Relaxed structures from a DFT study of interstitial N at the (131) twin boundary in C54 TiSi2

They can include metastable forms and reference structures, such as a clean host or a free molecule. Learned potentials proposed many of the starting structures, and made any amorphous part.

A slab (NSi96Ti48), relaxed in r2SCAN with the first 24 atoms held:
145
Lattice="6.2638 7.4844 0 -3.5063 7.4844 0 0 0 38.73" pbc="T T F"
Si 1.315 4.378 17.936
Si 2.694 11.862 17.936
Ti 0.093 6.913 18.009
Ti 4.978 6.913 18.009
Si -1.007 9.375 18.069
Si 3.877 9.375 18.069
Si -2.359 6.437 18.291
Si 2.526 6.437 18.291
Si 0.026 1.689 18.4
Si 1.405 9.173 18.4
Ti -1.11 4.064 18.481
Ti 0.269 11.548 18.481
Ti 1.395 2.971 20.236
Si 0.334 5.364 20.227
Ti 2.774 10.455 20.236
Si 1.713 12.848 20.227
Si -0.907 8.068 20.274
Si 3.978 8.069 20.274
Si 0.205 0.783 20.758
Ti -2.143 5.876 20.789
Ti 2.742 5.876 20.789
Si 1.584 8.267 20.758
Si -1.062 3.403 20.951
Si 0.317 10.887 20.951
Si 1.092 1.937 6.494
Ti -0.035 4.476 6.537
Si -1.268 6.99 6.532
Si 3.617 6.99 6.532
Si 2.471 9.421 6.494
Ti 1.344 11.96 6.537
Si 1.172 6.692 7.025
Si 2.55 14.176 7.025
Si 2.393 4.012 7.104
Ti 0.052 9.142 7.095
Ti 4.937 9.142 7.095
Si 3.772 11.496 7.104
Si -1.224 5.549 8.694
Si 3.661 5.549 8.694
Si -0.028 2.969 8.812
Ti -2.41 7.977 8.789
Ti 2.475 7.977 8.79
Si 1.351 10.453 8.812
Ti 1.215 5.131 9.305
Si -1.109 10.135 9.292
Si 3.776 10.135 9.292
Ti 2.593 12.615 9.305
Si 0.037 7.599 9.368
Si 4.922 7.599 9.369
Si -0.063 1.496 11.051
Ti -1.228 3.974 11.073
Si -2.404 6.455 11.095
Si 2.481 6.455 11.095
Si 1.315 8.98 11.051
Ti 0.151 11.458 11.073
Si 0.041 6.116 11.61
Si 4.926 6.116 11.61
Ti -1.123 8.592 11.649
Ti 3.762 8.592 11.649
Si 1.214 3.589 11.653
Si 2.593 11.073 11.653
Si 2.489 4.988 13.308
Si 3.868 12.472 13.308
Ti 1.314 7.462 13.361
Ti 6.199 7.462 13.361
Si 0.149 9.936 13.394
Si 5.034 9.936 13.394
Si 1.216 2.11 13.898
Ti 0.05 4.591 13.93
Si 2.594 9.595 13.898
Ti 1.429 12.076 13.93
Si -1.128 7.067 13.966
Si 3.757 7.067 13.966
Ti 2.49 3.461 15.626
Si 0.143 8.468 15.631
Si 5.027 8.467 15.631
Ti 3.869 10.945 15.626
Si 1.339 5.949 15.657
Si 2.718 13.434 15.657
Si 0.044 3.076 16.224
Si -1.095 5.59 16.159
Si 3.79 5.591 16.16
Si 1.423 10.56 16.224
Ti -2.293 8.087 16.255
Ti 2.592 8.088 16.256
Ti 0.246 6.984 22.456
Ti 5.132 6.983 22.454
Si -0.931 9.443 22.499
Si 3.954 9.443 22.498
Si 1.446 4.512 22.566
Si 2.824 11.995 22.563
Ti 0.141 2.384 23.061
Si -1.002 4.841 23.061
Si 3.883 4.842 23.063
Si -2.202 7.376 23.121
Si 2.683 7.375 23.122
Ti 1.52 9.868 23.062
Ti 2.593 3.525 24.823
Si 1.421 5.996 24.794
Si 0.265 8.53 24.842
Si 5.15 8.53 24.84
Ti 3.972 11.012 24.825
Si 2.799 13.481 24.791
Si -2.182 8.864 25.339
Si 2.707 8.866 25.337
Si 0.153 3.909 25.412
Ti -1.022 6.394 25.375
Ti 3.862 6.394 25.377
Si 1.531 11.398 25.411
Si -1.118 2.518 27.069
Si 2.595 5.047 27.132
Si -2.291 5.053 27.132
Ti -3.459 7.522 27.083
Ti 1.431 7.527 27.082
Si 0.263 10.002 27.062
Si 0.153 5.394 27.642
Si 1.526 12.871 27.644
Ti 1.329 2.899 27.659
Si -1.015 7.918 27.691
Si 3.867 7.909 27.683
Ti 2.703 10.392 27.66
Si 0.037 1.581 29.408
Ti -1.127 4.071 29.409
Si -2.297 6.534 29.357
Si 2.583 6.526 29.355
Si 1.429 9.07 29.436
Ti 0.261 11.544 29.436
Si -1.019 9.385 29.874
Si 3.891 9.404 29.929
Si 1.321 4.494 30.032
Ti 0.141 6.918 29.98
Ti 5.012 6.91 29.967
Si 2.706 11.985 30.064
Si 0.001 2.992 31.53
Ti 2.622 8.043 31.617
Si 1.463 10.446 31.612
Si -1.157 5.573 31.696
Si 3.728 5.598 31.756
Ti -2.24 8.134 31.763
Si 5.005 8.387 32.249
Ti 3.888 10.908 32.23
Si 2.649 13.398 32.226
Ti 2.455 3.287 32.258
Si 1.306 5.868 32.263
Si 0.314 8.29 32.304
N -1.056 8.975 33.074

A slab (NSi96Ti48), relaxed in r2SCAN with the first 24 atoms held:
145
Lattice="6.2638 7.4844 0 -3.5063 7.4844 0 0 0 38.73" pbc="T T F"
Si 1.315 4.378 17.936
Si 2.694 11.862 17.936
Ti 0.093 6.913 18.009
Ti 4.978 6.913 18.009
Si -1.007 9.375 18.069
Si 3.877 9.375 18.069
Si -2.359 6.437 18.291
Si 2.526 6.437 18.291
Si 0.026 1.689 18.4
Si 1.405 9.173 18.4
Ti -1.11 4.064 18.481
Ti 0.269 11.548 18.481
Ti 1.395 2.971 20.236
Si 0.334 5.364 20.227
Ti 2.774 10.455 20.236
Si 1.713 12.848 20.227
Si -0.907 8.068 20.274
Si 3.978 8.069 20.274
Si 0.205 0.783 20.758
Ti -2.143 5.876 20.789
Ti 2.742 5.876 20.789
Si 1.584 8.267 20.758
Si -1.062 3.403 20.951
Si 0.317 10.887 20.951
Si 1.095 1.937 6.495
Ti -0.032 4.477 6.538
Si -1.265 6.99 6.533
Si 3.62 6.99 6.533
Si 2.474 9.421 6.495
Ti 1.347 11.961 6.538
Si 1.175 6.692 7.025
Si 2.554 14.177 7.026
Si 2.396 4.013 7.104
Ti 0.055 9.143 7.095
Ti 4.94 9.143 7.095
Si 3.775 11.497 7.104
Si -1.221 5.55 8.694
Si 3.664 5.55 8.694
Si -0.025 2.969 8.813
Ti -2.407 7.977 8.79
Ti 2.478 7.977 8.79
Si 1.354 10.453 8.813
Ti 1.217 5.131 9.306
Si -1.106 10.136 9.293
Si 3.779 10.136 9.293
Ti 2.596 12.616 9.306
Si 0.039 7.599 9.369
Si 4.924 7.599 9.369
Si -0.061 1.496 11.052
Ti -1.226 3.974 11.074
Si -2.402 6.455 11.095
Si 2.483 6.455 11.095
Si 1.318 8.98 11.051
Ti 0.153 11.458 11.074
Si 0.043 6.116 11.61
Si 4.928 6.116 11.611
Ti -1.121 8.592 11.649
Ti 3.764 8.592 11.649
Si 1.216 3.589 11.653
Si 2.595 11.074 11.653
Si 2.491 4.988 13.308
Si 3.87 12.473 13.308
Ti 1.315 7.463 13.361
Ti 6.2 7.463 13.361
Si 0.151 9.936 13.394
Si 5.036 9.936 13.394
Si 1.217 2.111 13.899
Ti 0.051 4.592 13.93
Si 2.596 9.595 13.898
Ti 1.43 12.076 13.93
Si -1.126 7.068 13.966
Si 3.759 7.068 13.966
Ti 2.491 3.461 15.626
Si 0.143 8.468 15.632
Si 5.028 8.468 15.632
Ti 3.869 10.946 15.626
Si 1.339 5.949 15.657
Si 2.718 13.433 15.658
Si 0.044 3.076 16.224
Si -1.094 5.591 16.159
Si 3.79 5.591 16.16
Si 1.423 10.56 16.224
Ti -2.293 8.088 16.255
Ti 2.592 8.088 16.256
Ti 0.247 6.985 22.457
Ti 5.131 6.984 22.454
Si -0.93 9.441 22.498
Si 3.954 9.443 22.499
Si 1.447 4.512 22.565
Si 2.824 11.996 22.564
Ti 0.141 2.384 23.06
Si -1.003 4.84 23.059
Si 3.882 4.842 23.062
Si -2.202 7.376 23.122
Si 2.684 7.377 23.126
Ti 1.519 9.868 23.062
Ti 2.595 3.523 24.824
Si 1.422 5.996 24.794
Si 0.266 8.53 24.841
Si 5.149 8.527 24.84
Ti 3.973 11.009 24.822
Si 2.797 13.479 24.788
Si -2.182 8.865 25.34
Si 2.702 8.865 25.343
Si 0.152 3.91 25.405
Ti -1.022 6.392 25.371
Ti 3.862 6.392 25.384
Si 1.533 11.396 25.414
Si -1.116 2.512 27.061
Si -2.296 5.047 27.116
Si 2.589 5.058 27.144
Ti -3.456 7.516 27.077
Ti 1.43 7.518 27.087
Si 0.268 10 27.071
Si 0.14 5.392 27.634
Si 1.525 12.87 27.642
Ti 1.33 2.91 27.661
Si -1.014 7.924 27.68
Si 3.87 7.914 27.696
Ti 2.711 10.394 27.674
Si -2.297 6.532 29.328
Si 0.056 1.594 29.436
Ti -1.128 4.053 29.414
Si 2.58 6.528 29.387
Si 1.446 9.066 29.445
Ti 0.271 11.533 29.435
Si 1.315 4.441 29.943
Si -0.986 9.385 29.899
Si 3.891 9.371 29.92
Ti 0.133 6.931 29.968
Ti 5.039 6.919 29.958
Si 2.721 11.97 30.049
Si 0.064 2.949 31.647
Ti -2.271 8.066 31.614
Si -1.19 5.546 31.7
Si 3.936 5.517 31.682
Ti 2.618 8.013 31.652
Si 1.457 10.436 31.69
Ti 2.499 3.515 32.17
Si 5.052 8.39 32.225
Ti 3.892 10.86 32.198
Si 0.118 8.499 32.304
Si 2.714 13.47 32.308
Si 0.917 6.238 32.446
N 2.506 5.546 32.691

A slab (NSi96Ti48), relaxed in r2SCAN with the first 24 atoms held:
145
Lattice="6.2638 7.4844 0 -3.5063 7.4844 0 0 0 38.73" pbc="T T F"
Si 1.315 4.378 17.936
Si 2.694 11.862 17.936
Ti 0.093 6.913 18.009
Ti 4.978 6.913 18.009
Si -1.007 9.375 18.069
Si 3.877 9.375 18.069
Si -2.359 6.437 18.291
Si 2.526 6.437 18.291
Si 0.026 1.689 18.4
Si 1.405 9.173 18.4
Ti -1.11 4.064 18.481
Ti 0.269 11.548 18.481
Ti 1.395 2.971 20.236
Si 0.334 5.364 20.227
Ti 2.774 10.455 20.236
Si 1.713 12.848 20.227
Si -0.907 8.068 20.274
Si 3.978 8.069 20.274
Si 0.205 0.783 20.758
Ti -2.143 5.876 20.789
Ti 2.742 5.876 20.789
Si 1.584 8.267 20.758
Si -1.062 3.403 20.951
Si 0.317 10.887 20.951
Si 1.094 1.936 6.496
Ti -0.032 4.476 6.539
Si -1.266 6.989 6.534
Si 3.619 6.989 6.534
Si 2.473 9.421 6.496
Ti 1.346 11.96 6.539
Si 1.174 6.692 7.026
Si 2.553 14.176 7.026
Si 2.396 4.012 7.105
Ti 0.054 9.142 7.096
Ti 4.939 9.142 7.096
Si 3.774 11.496 7.105
Si -1.222 5.549 8.695
Si 3.663 5.549 8.695
Si -0.025 2.968 8.813
Ti -2.408 7.976 8.791
Ti 2.477 7.976 8.791
Si 1.353 10.453 8.813
Ti 1.217 5.13 9.306
Si -1.107 10.135 9.293
Si 3.778 10.135 9.293
Ti 2.595 12.615 9.306
Si 0.039 7.598 9.37
Si 4.924 7.598 9.37
Si -0.062 1.495 11.052
Ti -1.226 3.973 11.074
Si -2.403 6.454 11.096
Si 2.482 6.454 11.096
Si 1.317 8.979 11.052
Ti 0.153 11.458 11.074
Si 0.043 6.115 11.611
Si 4.928 6.115 11.611
Ti -1.121 8.592 11.649
Ti 3.764 8.592 11.649
Si 1.216 3.589 11.654
Si 2.595 11.073 11.654
Si 2.49 4.988 13.309
Si 3.869 12.472 13.309
Ti 1.315 7.462 13.362
Ti 6.2 7.462 13.362
Si 0.15 9.936 13.395
Si 5.035 9.936 13.395
Si 1.217 2.11 13.899
Ti 0.051 4.592 13.931
Si 2.595 9.595 13.899
Ti 1.43 12.076 13.931
Si -1.127 7.067 13.966
Si 3.758 7.067 13.967
Ti 2.491 3.461 15.626
Si 0.143 8.468 15.631
Si 5.028 8.468 15.632
Ti 3.869 10.946 15.626
Si 1.339 5.949 15.658
Si 2.718 13.434 15.658
Si 0.044 3.076 16.224
Si -1.095 5.591 16.16
Si 3.79 5.591 16.16
Si 1.423 10.56 16.224
Ti -2.293 8.087 16.256
Ti 2.592 8.088 16.256
Ti 0.247 6.983 22.454
Ti 5.132 6.984 22.454
Si -0.93 9.442 22.497
Si 3.953 9.443 22.499
Si 1.446 4.511 22.564
Si 2.824 11.996 22.563
Ti 0.142 2.383 23.061
Si -1.003 4.84 23.061
Si 3.882 4.842 23.061
Si -2.201 7.376 23.122
Si 2.683 7.375 23.122
Ti 1.519 9.868 23.062
Ti 2.595 3.524 24.822
Si 1.422 5.993 24.79
Si 0.266 8.528 24.842
Si 5.15 8.53 24.84
Ti 3.972 11.012 24.827
Si 2.8 13.481 24.792
Si -2.182 8.862 25.337
Si 2.705 8.865 25.338
Si 0.154 3.907 25.406
Ti -1.021 6.392 25.372
Ti 3.864 6.396 25.375
Si 1.531 11.399 25.412
Si -1.112 2.518 27.073
Si 2.592 5.043 27.119
Si -2.292 5.06 27.128
Ti -3.455 7.524 27.092
Ti 1.431 7.525 27.08
Si 0.263 10 27.064
Si 0.149 5.389 27.628
Si 1.519 12.884 27.641
Ti 1.329 2.899 27.66
Si -1.016 7.91 27.684
Si 3.869 7.917 27.677
Ti 2.711 10.398 27.659
Si 2.595 6.526 29.339
Si 0.052 1.58 29.444
Ti -1.11 4.054 29.411
Si -2.302 6.536 29.382
Si 1.442 9.072 29.424
Ti 0.262 11.542 29.417
Ti 0.154 6.907 29.93
Si -0.971 9.385 29.903
Si 3.897 9.404 29.92
Si 1.335 4.484 30.005
Ti 5.012 6.912 30.011
Si 2.721 11.975 30.014
Si 0.061 2.984 31.608
Ti 2.584 8.051 31.594
Si 1.441 10.418 31.617
Si -1.105 5.571 31.652
Si 3.639 5.6 31.67
Ti -2.27 8.089 31.683
Ti 2.51 3.398 32.187
Si 1.278 5.949 32.224
Si 0.16 8.369 32.207
Ti 3.885 10.95 32.212
Si 4.913 8.505 32.356
Si 2.525 13.17 32.35
N 6.144 7.365 32.873
